Relaxed surfaces of CsHf2BiS6 (C2/m)

Miller indices refer to the conventional cell with roughly a = 16.6 Å, b = 3.8 Å, c = 19.7 Å, beta = 97.7°. A slab's termination, or an adsorbate's site, needn't be the most stable one. Unless it was free, the lattice is the bulk crystal's, which may come from another functional.

A (001) slab (2 Bi, 2 Cs, 4 Hf and 12 S atoms), relaxed in r2SCAN+rVV10:
20
Lattice="3.7711 0 0 -1.8855 8.4391 0 0 0 34.2449" pbc="T T F"
S 1.886 6.238 8.344
Bi 0 4.598 9.003
S 1.886 2.522 10.357
Cs 1.886 8.266 11.309
S 0 5.356 11.503
Hf 1.886 3.773 12.351
S 0 2.534 13.582
S 1.886 5.462 14.43
Hf 0 4.182 15.56
S 1.886 2.79 16.65
S 0 5.649 17.595
Hf 1.886 4.257 18.684
S 0 2.977 19.815
S 1.886 5.905 20.663
Hf 0 4.666 21.894
S 1.886 3.083 22.742
Cs 0 0.173 22.936
S 0 5.917 23.888
Bi 1.886 3.842 25.242
S 0 2.201 25.901

A (001) slab (4 Bi, 4 Cs, 8 Hf and 24 S atoms), relaxed in r2SCAN+rVV10:
40
Lattice="3.7711 0 0 -1.8855 8.4391 0 0 0 53.8918" pbc="T T F"
S 1.883 6.155 8.299
Bi -0.003 4.518 8.974
S 1.883 2.445 10.294
Cs 1.883 8.176 11.206
S -0.002 5.269 11.486
Hf 1.883 3.67 12.307
S -0.002 2.39 13.49
S 1.883 5.275 14.45
Hf -0.002 3.953 15.531
S 1.883 2.494 16.527
S -0.002 5.286 17.661
Hf 1.884 3.823 18.654
S -0.002 2.438 19.656
S 1.884 5.245 20.785
Hf -0.002 3.841 21.868
S 1.884 2.294 22.665
Cs 1.884 7.86 23.128
S -0.002 5.111 23.946
Bi 1.884 3.325 25.259
S -0.002 1.536 25.989
S 1.887 4.352 27.903
Bi 0.002 2.562 28.632
S 1.887 0.777 29.946
Cs 1.887 6.467 30.764
S 0.002 3.594 31.226
Hf 1.887 2.047 32.023
S 0.002 0.643 33.107
S 1.888 3.45 34.235
Hf 0.002 2.065 35.238
S 1.888 0.602 36.23
S 0.002 3.394 37.364
Hf 1.888 1.935 38.36
S 0.002 0.613 39.441
S 1.888 3.498 40.402
Hf 0.003 2.218 41.585
S 1.888 0.619 42.406
Cs 1.888 6.151 42.686
S 0.003 3.443 43.598
Bi 1.888 1.37 44.918
S 1.888 8.172 45.593

A (100) slab (8 Bi, 8 Cs, 16 Hf and 48 S atoms), relaxed in r2SCAN+rVV10 with the first 38 atoms held:
80
Lattice="7.5421 0 0 0 19.8118 0 0 0 33.1176" pbc="T T F"
Bi 0 8.739 12.437
Bi 3.771 8.739 12.437
Hf 1.886 18.793 12.543
Hf 5.657 18.793 12.543
Hf 0 2.106 12.561
Hf 3.771 2.106 12.561
Bi 1.886 12.159 12.668
Bi 5.657 12.159 12.668
Hf 0 15.589 12.758
Hf 3.771 15.589 12.758
S 0 6.262 13.8
S 3.771 6.262 13.8
S 1.886 3.195 13.882
S 5.657 3.195 13.882
S 0 0.025 13.969
S 3.771 0.025 13.969
S 1.886 9.753 14.106
S 5.657 9.753 14.106
S 1.886 16.76 14.089
S 5.657 16.76 14.089
S 0 13.653 14.256
S 3.771 13.653 14.256
Cs 1.886 7.249 16.559
Cs 5.657 7.249 16.559
Cs 1.886 14.737 16.914
Cs 5.657 14.737 16.914
S 0 8.332 19.217
S 3.771 8.332 19.217
S 1.886 5.225 19.384
S 5.657 5.225 19.384
S 1.886 12.233 19.368
S 5.657 12.233 19.368
S 0 2.148 19.504
S 3.771 2.148 19.504
S 1.886 18.79 19.591
S 5.657 18.79 19.591
S 0 15.723 19.673
S 3.771 15.723 19.673
Cs 0 6.099 8.443
Cs 0 13.728 8.863
Cs 3.771 13.652 8.869
S 1.903 7.255 10.838
S 5.639 7.255 10.838
S 0 11.181 10.925
S 3.771 11.163 10.942
S 0 4.127 11.015
S 3.771 4.138 11.008
S 1.884 1.052 11.12
S 5.658 1.052 11.12
S 0 17.684 11.196
S 3.771 17.686 11.197
S 1.888 14.638 11.272
S 5.654 14.638 11.272
Hf 1.9 5.312 12.346
Hf 5.642 5.312 12.346
Hf 0 6.411 20.732
Hf 3.771 6.407 20.75
Bi 1.895 9.858 20.808
Bi 5.648 9.858 20.808
Hf 0 0.043 20.929
Hf 3.771 0.046 20.926
Hf 1.885 3.188 20.92
Hf 5.657 3.188 20.92
Bi 0 13.324 21.074
Bi 3.771 13.289 21.084
Hf 1.89 16.673 21.171
Hf 5.652 16.673 21.171
S 0 4.278 22.247
S 3.771 4.276 22.244
S 1.885 7.356 22.172
S 5.657 7.356 22.172
S 1.886 1.111 22.335
S 5.656 1.111 22.335
S 0 10.869 22.462
S 3.771 10.856 22.463
S 0 17.827 22.457
S 3.771 17.83 22.46
S 1.887 14.687 22.608
S 5.655 14.687 22.608
Cs 0 8.412 24.785

A (51-3) slab (10 Bi, 10 Cs, 20 Hf and 60 S atoms), relaxed in r2SCAN+rVV10 with the first 32 atoms held:
100
Lattice="12.653 0 0 2.5221 20.4416 0 0 0 29.0303" pbc="T T F"
S 0.897 2.507 12.259
Hf 9.575 6.741 12.305
S 8.56 12.938 12.286
S 11.96 5.745 12.423
S 10.399 9.026 12.607
Cs 9.967 16.063 13.025
Cs 13.655 8.546 13.588
S 13.223 15.582 14.006
S 11.662 18.864 14.19
S 2.41 11.67 14.327
Hf 14.048 17.868 14.308
S 7.55 1.66 14.354
Bi 3.154 14.372 14.416
S 3.843 17.114 14.429
Hf 9.988 0.812 14.489
Hf 8.303 4.049 14.542
S 5.93 4.973 14.46
S 4.317 8.189 14.602
Bi 5.005 10.932 14.615
S 14.882 20.33 14.57
S 10.74 3.202 14.677
Hf 6.765 7.435 14.723
S 5.75 13.633 14.704
S 9.151 6.439 14.84
S 7.589 9.721 15.024
Cs 7.157 16.757 15.442
Cs 10.845 9.241 16.006
S 10.413 16.277 16.423
S 8.852 19.558 16.607
S 12.253 12.365 16.744
Hf 11.238 18.562 16.725
S 4.741 2.354 16.771
Cs 3.356 14.362 8.165
S 7.394 18.891 9.049
S 6.415 14.296 9.098
S 1.727 4.925 9.203
S 3.356 1.728 9.403
S 4.426 17.431 9.419
S 0.306 0.251 9.527
S 8.293 10.362 9.53
S 11.376 3.54 9.674
Bi 9.114 13.076 9.734
Hf 7.101 16.556 9.746
S 9.971 6.822 9.795
S 9.427 15.912 9.778
Hf 5.275 19.847 9.79
Hf 1.15 2.638 9.858
Hf 12.305 6.017 10.037
Bi 10.905 9.597 10.038
S 13.361 8.171 10.111
S 11.574 12.183 10.132
Cs 12.782 15.372 10.521
Cs 4.074 7.14 10.597
S 3.352 14.812 11.582
S 14.393 18.162 11.781
S 10.295 0.954 11.945
S 5.191 10.974 11.86
Bi 5.971 13.65 11.942
Hf 4.109 17.122 11.872
Hf 0.03 0.08 12.074
Hf 11.024 3.344 12.108
S 8.703 4.289 12.056
Bi 7.748 10.202 12.092
S 6.579 16.468 12.133
S 7.15 7.481 12.179
S 4.969 19.642 12.193
S 3.19 5.661 16.838
Hf 7.266 1.518 16.923
S 1.58 8.836 16.897
Bi 13.065 15.102 16.938
S 13.663 17.822 16.852
S 9.587 0.572 16.975
Hf 5.607 4.782 16.957
S 7.995 3.908 17.085
Bi 2.189 11.653 17.089
S 6.42 7.141 17.249
Hf 4.051 8.181 17.159
S 2.968 14.329 17.171
S 4.807 10.491 17.448
Cs 4.085 18.163 18.433
Cs 8.031 9.931 18.509
S 9.239 13.121 18.898
S 7.451 17.132 18.919
Bi 9.907 15.706 18.992
Hf 8.508 19.286 18.993
Hf 4.487 2.223 19.172
Hf 2.884 5.456 19.24
S 10.842 18.481 19.235
Hf 13.712 8.748 19.284
S 11.386 9.391 19.253
Bi 11.699 12.228 19.296
S 6.915 1.321 19.356
S 5.331 4.611 19.503
S 12.52 14.942 19.501
S 2.281 3.134 19.627
S 3.734 7.873 19.612
S 6.433 20.378 19.828
S 1.745 11.007 19.933
S 13.419 6.412 19.981
Cs 4.804 10.941 20.865

A (311) slab (8 Bi, 8 Cs, 16 Hf and 48 S atoms), relaxed in r2SCAN+rVV10 with the first 38 atoms held:
80
Lattice="10.1595 0 0 -0.0195 20.1675 0 0 0 30.8036" pbc="T T F"
S 0.756 2.101 12.47
S 0.84 12.36 12.575
S 6.803 17.519 13.214
Hf 8.58 2.772 13.349
S 7.115 6.854 13.287
Bi 8.466 13.001 13.311
Cs 3.687 7.467 13.4
S 10.114 18.801 13.459
S 0.331 8.176 13.586
S 5.948 14.113 14.166
S 6.325 3.488 14.293
Bi 7.972 9.288 14.441
Cs 2.593 14.822 14.352
Hf 7.859 19.517 14.403
S 9.636 4.77 14.538
S 9.324 15.435 14.465
S 5.44 9.929 15.177
S 5.543 0.02 15.282
Hf 6.975 16.016 15.314
S 8.816 1.394 15.522
Hf 7.364 5.565 15.49
S 8.9 11.653 15.627
S 5.015 6.147 16.338
S 4.704 16.812 16.265
Hf 6.48 2.065 16.4
Bi 6.367 12.293 16.363
Cs 1.587 6.76 16.452
S 8.014 18.094 16.51
S 8.391 7.469 16.637
S 3.848 13.406 17.218
S 4.225 2.781 17.345
Cs 0.493 14.115 17.404
Bi 5.873 8.581 17.493
S 7.225 14.728 17.517
Hf 5.759 18.81 17.455
S 7.536 4.063 17.59
S 3.34 9.221 18.228
S 3.424 19.48 18.333
S 1.072 4.64 8.404
S 9.721 11.469 9.084
S 10.043 1.253 9.291
Cs 6.267 9.09 9.32
Hf 1.327 6.581 9.784
S 2.889 8.302 9.881
S 9.276 7.483 10.238
Bi 0.415 13.694 10.348
S 8.782 18.207 10.264
Hf 0.28 3.361 10.382
Cs 5.314 16.808 10.366
S 8.275 14.706 10.97
Bi 0.071 10.03 11.114
S 8.309 4.164 11.228
Hf 9.609 0.016 11.357
S 1.399 16.124 11.512
S 1.523 5.263 11.781
S 7.775 10.556 12.042
Hf 9.343 16.709 12.177
S 7.477 0.765 12.253
Hf 9.411 6.313 12.556
Hf 4.928 15.269 18.248
S 6.882 0.649 18.551
Hf 4.997 4.873 18.627
S 6.564 11.026 18.762
S 2.657 16.319 19.023
S 2.78 5.458 19.292
Hf 4.749 1.398 19.446
S 6.03 17.418 19.576
Bi 4.108 11.552 19.69
S 6.064 6.876 19.833
Cs 9.025 4.774 20.438
Hf 3.9 18.221 20.422
S 5.557 3.374 20.54
Bi 3.765 7.888 20.456
S 5.064 14.099 20.566
S 1.29 13.28 20.923
Hf 2.853 15 21.02
S 4.316 0.162 21.513
Cs 8.073 12.492 21.483
S 4.619 10.113 21.719
S 3.108 16.941 22.399

A (100) slab (4 Bi, 4 Cs, 8 Hf and 24 S atoms), relaxed in r2SCAN+rVV10:
40
Lattice="3.7711 0 0 0 19.8118 0 0 0 32.7621" pbc="T T F"
Cs 0 11.822 8.639
S 1.886 5.172 10.304
S 0 2.006 10.563
S 0 9.207 10.62
S 1.886 18.768 10.861
S 1.886 12.642 11.137
S 0 15.639 11.058
Hf 1.886 3.252 11.768
Bi 0 6.561 11.884
Hf 0 0.101 12.233
Bi 1.886 10.019 12.391
Hf 1.886 16.778 12.362
Hf 0 13.549 12.644
S 0 4.22 13.264
S 1.886 1.221 13.5
S 1.886 7.596 13.617
S 0 17.852 13.734
S 1.886 14.722 13.938
S 0 11.543 14.019
Cs 1.886 5.081 16.044
Cs 1.886 12.557 16.718
S 0 6.096 18.743
S 1.886 2.916 18.824
S 0 19.598 19.028
S 1.886 10.042 19.145
S 1.886 16.418 19.262
S 0 13.419 19.498
Hf 0 4.089 20.118
Hf 1.886 0.86 20.4
Bi 1.886 7.619 20.371
Hf 0 17.537 20.529
Bi 0 11.077 20.878
Hf 1.886 14.386 20.994
S 1.886 4.997 21.625
S 0 1.999 21.704
S 1.886 18.682 21.901
S 0 8.432 22.142
S 0 15.632 22.199
S 1.886 12.466 22.458
Cs 0 5.817 24.123

A (51-1) slab (10 Bi, 10 Cs, 20 Hf and 60 S atoms), relaxed in r2SCAN+rVV10 with the first 49 atoms held:
100
Lattice="12.653 0 0 -4.5113 19.6564 0 0 0 31.2378" pbc="T T F"
S 4.776 12.676 12.873
S 12.136 0.59 12.992
Bi 7.36 11.402 12.973
Hf 9.699 1.444 13.07
S 9.956 10.615 13.07
S 7.326 2.36 13.218
Cs 2.398 6.037 13.252
S 8.049 14.057 13.66
Hf 5.6 14.817 13.728
S 10.547 3.687 13.947
S 3.215 15.812 13.859
Hf 8.161 4.682 14.078
S 5.713 5.442 14.146
Cs -1.29 13.462 14.554
S 6.435 17.14 14.588
S 3.806 8.884 14.736
Hf 4.062 18.055 14.736
Bi 6.401 8.097 14.833
S 1.625 18.909 14.814
S 8.985 6.823 14.933
S 1.966 12.755 15.387
S 9.326 0.668 15.506
Bi 4.55 11.481 15.487
Hf 6.889 1.523 15.584
S 7.146 10.694 15.584
S 4.517 2.438 15.732
Cs -0.412 6.116 15.766
S 5.239 14.136 16.173
Hf 2.791 14.896 16.242
S 0.405 15.89 16.373
S 7.737 3.766 16.461
Hf 5.351 4.761 16.592
S 2.903 5.521 16.66
Cs 8.553 13.54 17.068
S 3.625 17.218 17.102
S 0.996 8.963 17.25
Hf 1.253 18.134 17.25
Bi 3.592 8.176 17.347
S -1.185 18.988 17.328
S 6.176 6.901 17.447
S -0.844 12.834 17.901
S 6.516 0.747 18.02
Bi 1.74 11.559 18.001
Hf 4.079 1.602 18.098
S 4.336 10.772 18.098
S 1.707 2.517 18.246
Cs 9.432 6.195 18.279
S 2.429 14.214 18.687
Hf -0.019 14.975 18.756
S 0.944 2.024 8.684
S 11.387 5.217 9.197
Cs 4.808 13.152 9.417
Hf 0.92 4.266 9.537
S 2.494 5.988 9.623
Cs 5.853 6.399 9.74
S 9.772 8.671 9.721
S 6.986 18.835 9.822
Bi -0.374 8.04 10.009
S 7.848 12.664 10.282
Hf 12.188 1.295 10.588
Bi -2.181 11.455 10.627
S 9.979 2.338 10.697
S 0.313 10.437 10.757
S -1.727 14.024 11.264
S 6.043 15.652 11.337
Hf 8.571 14.744 11.435
Hf 10.854 4.638 11.568
S 8.482 5.397 11.643
S 0.52 3.535 11.788
Cs 1.589 13.4 11.981
S -3.474 17.045 11.951
Hf 6.913 17.906 12.123
S 6.625 8.841 12.155
S -0.81 6.87 12.335
Bi 9.202 8.03 12.273
S 4.389 18.852 12.345
S -2.407 16.048 18.66
S 4.909 3.834 18.944
S 0.037 5.636 19.021
Hf 2.37 4.954 19.113
S -1.988 9.227 19.479
S -3.802 19.146 19.496
S 0.892 17.285 19.617
Hf -1.387 18.209 19.641
Bi 0.476 8.24 19.707
S 3.205 7.067 19.977
Bi -1.319 11.615 20.258
Cs 5.341 13.574 20.316
S 1.236 10.923 20.54
S 8.741 13.085 20.458
S 3.874 0.8 20.565
Hf 1.626 1.767 20.627
Hf -2.932 15.174 20.881
S -0.593 14.398 21.129
S 2.17 3.921 21.449
S 7.492 16.223 21.617
Hf -4.084 18.364 21.708
Cs 5.229 5.283 21.99
S -1.909 17.42 22.005
S 0.366 0.922 22.625

A (113) slab (8 Bi, 8 Cs, 16 Hf and 48 S atoms), relaxed in r2SCAN+rVV10 with the first 28 atoms held:
80
Lattice="8.6471 0 0 -0.0229 22.8143 0 0 0 28.9503" pbc="T T F"
Cs 1.042 9.092 12.723
Hf 5.147 3.695 12.846
Hf 5.145 0.047 12.935
Hf 5.363 7.412 12.853
Bi 5.255 11.326 12.891
Bi 5.013 15.23 12.89
Hf 4.906 19.144 12.928
Cs 0.579 17.464 13.058
S 6.387 5.461 14.21
S 6.57 9.095 14.159
S 6.246 1.855 14.288
S 6.127 20.981 14.33
S 6.345 13.417 14.408
S 6.021 17.382 14.422
S 3.425 7.303 14.529
S 3.102 11.268 14.542
S 3.32 3.704 14.621
S 3.223 0.016 14.662
S 3.059 19.224 14.74
S 2.877 15.59 14.791
Cs 0.22 7.221 15.892
Hf 4.324 1.824 16.015
Hf 4.541 5.541 16.022
Bi 4.433 9.455 16.061
Bi 4.191 13.359 16.059
Hf 4.084 17.273 16.098
Hf 4.3 20.99 16.105
Cs 8.404 15.593 16.227
S 5.252 7.343 8.219
S 5.027 3.693 8.303
S 4.867 0.078 8.357
S 4.348 10.953 8.444
S 4.072 15.117 8.39
S 4.217 19.431 8.455
Cs 1.249 12.951 9.16
Bi 5.493 13.155 9.445
Bi 5.32 17.088 9.55
Cs 1.42 22.632 9.484
Hf 5.606 9.297 9.682
Hf 5.488 1.895 9.842
Hf 5.638 5.548 9.796
Hf 5.252 20.965 9.88
S 7.236 10.865 10.58
S 6.92 15.309 11.036
S 6.824 0.057 11.104
S 6.929 3.623 11.092
S 7.057 7.232 11.052
S 6.681 19.364 11.164
S 3.834 13.11 11.444
S 3.943 5.536 11.539
S 4.057 9.141 11.548
S 3.793 1.876 11.597
S 3.674 17.435 11.574
S 3.643 21.11 11.721
S 5.803 3.575 17.229
S 5.773 7.251 17.376
S 5.39 15.544 17.402
S 5.504 19.149 17.411
S 5.654 22.81 17.354
S 5.613 11.575 17.506
S 2.645 1.814 17.847
S 2.765 5.322 17.786
S 2.526 9.376 17.915
S 2.389 17.453 17.898
S 2.518 21.062 17.859
S 2.211 13.82 18.371
Hf 4.195 3.72 19.07
Hf 3.959 22.791 19.108
Hf 3.809 19.137 19.155
Hf 3.841 15.388 19.268
Bi 4.126 7.597 19.4
Cs 8.026 2.053 19.466
Bi 3.954 11.53 19.505
Cs 8.197 11.734 19.791
S 5.229 5.254 20.495
S 5.098 13.732 20.507
S 4.603 1.793 20.593
S 5.374 9.568 20.56
S 4.42 20.992 20.647
S 4.195 17.342 20.731

A (31-3) slab (8 Bi, 8 Cs, 16 Hf and 48 S atoms), relaxed in r2SCAN+rVV10 with the first 40 atoms held:
80
Lattice="10.1595 0 0 1.7414 21.2045 0 0 0 26.1606" pbc="T T F"
S 11.085 15.039 11.092
S 9.775 18.391 11.234
S 6.716 0.631 11.332
S 2.601 11.437 11.317
Cs 4.354 14.472 11.352
S 5.436 4.003 11.487
Bi 10.227 12.384 11.55
Hf 8.736 16.003 11.451
S 4.192 7.419 11.65
S 7.709 13.786 11.609
Hf 7.52 19.519 11.594
Hf 4.38 1.685 11.664
Bi 1.674 8.821 11.708
Hf 3.165 5.202 11.807
S 6.465 17.201 11.772
Cs 7.547 6.732 11.906
S 9.3 9.767 11.941
S 5.185 20.574 11.926
S 2.126 2.814 12.024
S 0.816 6.165 12.166
S 8.985 16.218 13.995
S 7.676 19.569 14.136
S 4.616 1.809 14.234
S 10.66 12.615 14.219
Cs 2.254 15.651 14.255
S 3.337 5.182 14.389
Hf 6.636 17.181 14.354
Bi 8.128 13.562 14.452
S 5.609 14.964 14.511
Hf 5.421 20.698 14.497
Hf 2.281 2.864 14.566
S 2.092 8.597 14.552
Bi 9.733 9.999 14.611
Hf 1.065 6.38 14.709
S 4.365 18.38 14.674
S 1.344 0.547 14.829
Cs 5.448 7.91 14.808
S 7.201 10.946 14.844
S 10.185 3.992 14.927
S 8.876 7.344 15.068
S 11.307 17.117 7.698
S 7.076 2.697 7.969
S 10.155 20.573 8.049
Cs 6.638 13.125 8.091
S 3.046 13.985 8.301
Cs 9.766 4.987 8.562
S 9.949 12.668 8.567
S 6.422 6.084 8.687
S 4.884 10.227 8.704
Bi 2.458 11.337 8.696
Hf 10.962 14.873 8.677
Hf 9.518 18.342 8.805
Hf 6.46 0.525 8.909
Bi 4.071 7.77 8.964
S 8.433 16.033 8.962
Hf 5.288 4.026 9.061
S 1.48 8.557 9.065
S 7.148 19.409 9.072
S 4.135 1.62 9.192
S 2.991 4.981 9.271
S 6.81 17.401 16.89
S 5.666 20.763 16.968
S 2.653 2.974 17.089
S 8.321 13.825 17.096
Hf 4.514 18.357 17.099
S 1.369 6.35 17.199
Bi 5.73 14.613 17.196
Hf 1.6 0.653 17.252
Hf 10.443 4.041 17.356
Hf 8.999 7.51 17.483
Bi 7.344 11.046 17.465
S 4.917 12.156 17.456
S 3.38 16.299 17.474
S 10.012 9.715 17.594
Cs 10.195 17.396 17.598
S 6.755 8.398 17.859
S 9.806 1.809 18.111
Cs 3.164 9.258 18.069
S 2.725 19.686 18.191
S 8.654 5.265 18.463

A (31-2) slab (8 Bi, 8 Cs, 16 Hf and 48 S atoms), relaxed in r2SCAN+rVV10 with the first 31 atoms held:
80
Lattice="10.1595 0 0 3.841 20.2353 0 0 0 28.1839" pbc="T T F"
S 10.975 6.025 11.852
S 9.3 9.622 12.147
Bi 10.227 12.267 12.134
S 11.085 14.961 12.063
Cs 4.354 14.363 12.239
S 7.709 13.646 12.394
Hf 8.736 15.863 12.556
S 9.775 18.257 12.683
S 6.465 17.003 13.045
Hf 7.52 19.323 13.202
S 4.616 1.417 13.274
S 1.344 0.083 13.682
Hf 2.281 2.413 13.754
S 3.337 4.732 13.911
S 10.185 3.478 14.273
Hf 11.225 5.872 14.4
S 2.092 8.089 14.562
Cs 5.448 7.373 14.717
Bi 9.733 9.468 14.822
S 10.66 12.113 14.809
S 8.876 6.775 14.894
S 8.985 15.711 15.104
S 7.201 10.372 15.188
Bi 8.128 13.017 15.176
Cs 12.413 15.112 15.28
S 5.609 14.396 15.435
Hf 6.636 16.613 15.598
S 7.676 19.007 15.725
S 4.365 17.753 16.086
Hf 5.421 20.072 16.243
S 2.517 2.167 16.316
Cs 9.918 5.997 7.702
S 6.545 5.925 7.937
S 4.453 2.077 8.206
Hf 5.003 4.328 8.691
Bi 4.049 8.153 8.843
Cs 6.644 13.534 8.842
S 2.844 5.337 8.892
S 4.872 10.593 8.9
S 11.35 17.482 8.941
S 11.683 8.83 9.033
Bi 2.441 11.759 9.057
S 3.06 14.352 9.115
S 9.955 12.991 9.177
Hf 10.945 15.161 9.648
S 8.481 16.234 10.094
Hf 9.618 18.549 10.29
S 6.686 0.542 10.376
Hf 4.508 1.551 10.649
S 7.259 19.536 10.612
S 5.41 4.002 11.049
S 2.122 2.718 11.268
Cs 7.638 6.668 11.335
Hf 3.048 5.063 11.401
S 4.23 7.406 11.384
S 2.604 11.402 11.63
Bi 1.684 8.715 11.739
S 9.377 0.826 16.628
Hf 10.485 3.265 16.68
S 1.24 5.538 16.919
S 8.146 4.136 17.241
Hf 8.915 6.749 17.53
S 9.931 8.939 17.65
S 6.626 7.532 17.794
Bi 7.265 10.167 17.792
S 8.305 12.924 17.835
S 4.825 11.255 17.878
Bi 5.7 13.682 18.042
S 6.781 16.493 18.146
Cs 3.056 8.277 18.268
Hf 4.47 17.374 18.467
S 3.358 15.277 18.573
S 5.61 19.777 18.723
Cs 10.133 16.146 18.816
Hf 9.617 0.535 19.024
S 0.76 2.814 19.197
Hf 8.778 3.833 19.518
S 12.724 18.539 19.583
S 9.191 6.12 19.984
S 7.832 1.746 20.261

A (51-2) slab (10 Bi, 10 Cs, 20 Hf and 60 S atoms), relaxed in r2SCAN+rVV10 with the first 40 atoms held:
100
Lattice="12.653 0 0 5.3319 19.8945 0 0 0 29.3072" pbc="T T F"
S 6.176 6.976 12.319
Bi 14.393 11.667 12.28
S 4.336 10.898 12.476
S 15.082 14.387 12.626
Hf 12.634 15.15 12.598
S 10.248 16.153 12.602
Cs 9.432 6.38 13.235
S 13.468 17.562 13.157
Hf 11.096 18.489 13.189
S 8.659 19.347 13.158
Hf 4.079 1.801 13.635
Cs 5.744 13.91 13.589
S 6.516 0.944 13.666
S 1.707 2.728 13.666
S 4.927 4.137 14.222
Hf 2.541 5.14 14.226
S 12.746 5.903 14.197
S 10.839 9.392 14.347
Bi 13.435 8.623 14.543
S 9 13.314 14.504
S 3.366 7.372 14.803
Bi 11.584 12.062 14.764
S 14.179 11.294 14.96
S 12.272 14.783 15.11
Hf 9.824 15.546 15.082
S 7.438 16.549 15.086
S 10.659 17.958 15.641
S 5.849 19.742 15.642
Cs 6.622 6.776 15.719
Hf 8.286 18.885 15.673
S 3.707 1.339 16.15
Hf 1.269 2.197 16.119
S 11.55 3.123 16.15
Cs 15.587 14.305 16.073
S 2.117 4.533 16.705
Hf 12.384 5.536 16.71
S 9.936 6.299 16.681
S 8.029 9.788 16.831
Bi 10.625 9.019 17.027
S 6.19 13.71 16.988
S 14.083 18.661 8.134
S 10.11 3.117 8.472
Hf 8.997 1.006 8.826
S 6.843 1.998 8.788
S 5.815 5.145 9.262
S 4.145 8.62 9.436
Hf 8.115 4.302 9.545
S 14.832 12.5 9.543
S 9.298 6.328 9.853
Bi 6.665 7.97 9.871
Bi 4.793 11.442 9.953
S 13.036 15.632 10.118
S 5.277 14.093 10.247
Cs 10.735 9.686 10.34
Hf 15.571 14.731 10.314
S 7.374 10.436 10.363
S 16.167 17.126 10.541
Hf 13.914 17.914 10.546
Cs 8.769 13.789 10.576
S 11.324 18.91 10.714
Cs 12.424 3.992 10.915
S 9.139 0.554 11.168
Hf 6.646 1.321 11.212
S 4.366 2.352 11.192
Hf 5.249 4.75 11.654
S 2.864 5.52 11.697
S 13.669 9.009 11.817
S 7.667 3.675 11.859
Bi 3.574 8.22 11.985
S 11.811 12.864 12.046
S 13.207 7.822 17.262
Bi 8.792 12.466 17.323
S 4.698 17.011 17.448
S 11.35 11.677 17.49
S 9.502 15.166 17.61
Hf 7.117 15.936 17.654
S 10.548 0.237 18.139
S 7.999 18.334 18.115
Hf 5.719 19.364 18.095
Cs 12.595 16.694 18.392
S 1.041 1.776 18.593
Cs 3.596 6.896 18.732
Hf 11.104 2.772 18.762
S 8.852 3.56 18.767
S 4.991 10.25 18.945
Hf 9.447 5.955 18.993
Cs 14.283 11 18.967
S 7.088 6.593 19.06
S 11.982 5.054 19.189
Bi 7.573 9.243 19.354
Bi 5.701 12.716 19.436
S 15.721 14.358 19.454
S 10.187 8.185 19.764
Hf 16.903 16.384 19.763
S 8.22 12.066 19.872
S 6.551 15.541 20.045
S 5.522 18.688 20.519
Hf 16.021 19.679 20.481
S 14.908 17.569 20.835
S 10.935 2.025 21.173

A (31-1) slab (8 Bi, 8 Cs, 16 Hf and 48 S atoms), relaxed in r2SCAN+rVV10 with the first 35 atoms held:
80
Lattice="10.1595 0 0 -4.2188 19.7213 0 0 0 30.6788" pbc="T T F"
Hf 1.56 18.121 12.696
Bi 3.773 8.135 12.777
S 6.716 0.691 13.127
S 4.7 10.75 13.172
S 1.24 8.971 13.278
S -0.775 19.031 13.324
Bi 2.167 11.587 13.674
Hf 4.38 1.6 13.755
S 3.025 14.259 14.018
S -0.351 12.909 14.143
Cs 6.453 13.641 14.1
S 5.436 3.868 14.267
S 2.126 2.573 14.431
Hf 0.676 15.074 14.645
Hf 3.165 4.919 14.926
S 1.715 17.42 15.14
S -1.595 16.125 15.304
S 4.192 7.084 15.428
Cs 7.547 6.352 15.471
S 0.816 5.734 15.553
Hf -0.539 18.393 15.817
Bi 1.674 8.406 15.897
S 4.616 0.962 16.248
S 2.601 11.022 16.293
S -0.859 9.243 16.399
S -2.875 19.303 16.444
Bi 0.068 11.859 16.795
Hf 2.281 1.872 16.875
S 0.926 14.531 17.139
Cs 4.354 13.913 17.221
S -2.45 13.181 17.264
S 3.337 4.14 17.388
S 0.026 2.845 17.552
Hf -1.424 15.346 17.766
Hf 1.065 5.191 18.047
Cs 2.094 5.968 8.389
S 7.088 1.806 8.501
S -1.206 5.685 8.702
Hf 7.357 4.078 9.209
S 5.185 5.103 9.368
Bi 6.222 8.072 9.821
S 3.715 8.621 10.07
S 7.044 10.415 10.327
S 1.088 18.838 10.328
Cs -1.338 13.365 10.574
Hf 6.184 1.242 10.733
Bi 4.562 11.551 10.66
S 1.972 12.722 10.915
S 5.228 14.072 11.005
S 4.094 2.367 11.34
S 7.505 3.522 11.539
Hf 2.969 14.864 11.714
Hf 5.223 4.679 11.851
S 3.711 17.163 11.981
Cs -0.399 6.147 12.106
S 6.356 6.923 12.217
S 0.53 15.806 12.217
S 2.924 5.492 12.403
S 6.409 16.463 18.194
S -0.312 17.669 18.255
S 8.841 5.978 18.511
S 1.958 7.431 18.538
Hf -2.508 18.661 18.783
Bi -0.73 8.498 18.915
Cs 5.215 6.615 19.164
S 6.986 9.621 19.217
S 5.292 19.641 19.181
S 2.703 1.201 19.339
S 0.198 11.42 19.437
Bi -2.354 12.004 19.707
Hf 0.56 2.24 19.939
S -1.431 14.895 20.246
S 1.386 4.383 20.419
S 5.321 13.658 20.465
Hf 6.397 15.727 20.528
Cs 1.942 14.398 20.818
S -2.441 17.997 21.24
Hf 5.555 18.993 21.436
S 4.442 16.883 21.71
S -0.183 1.527 22.215
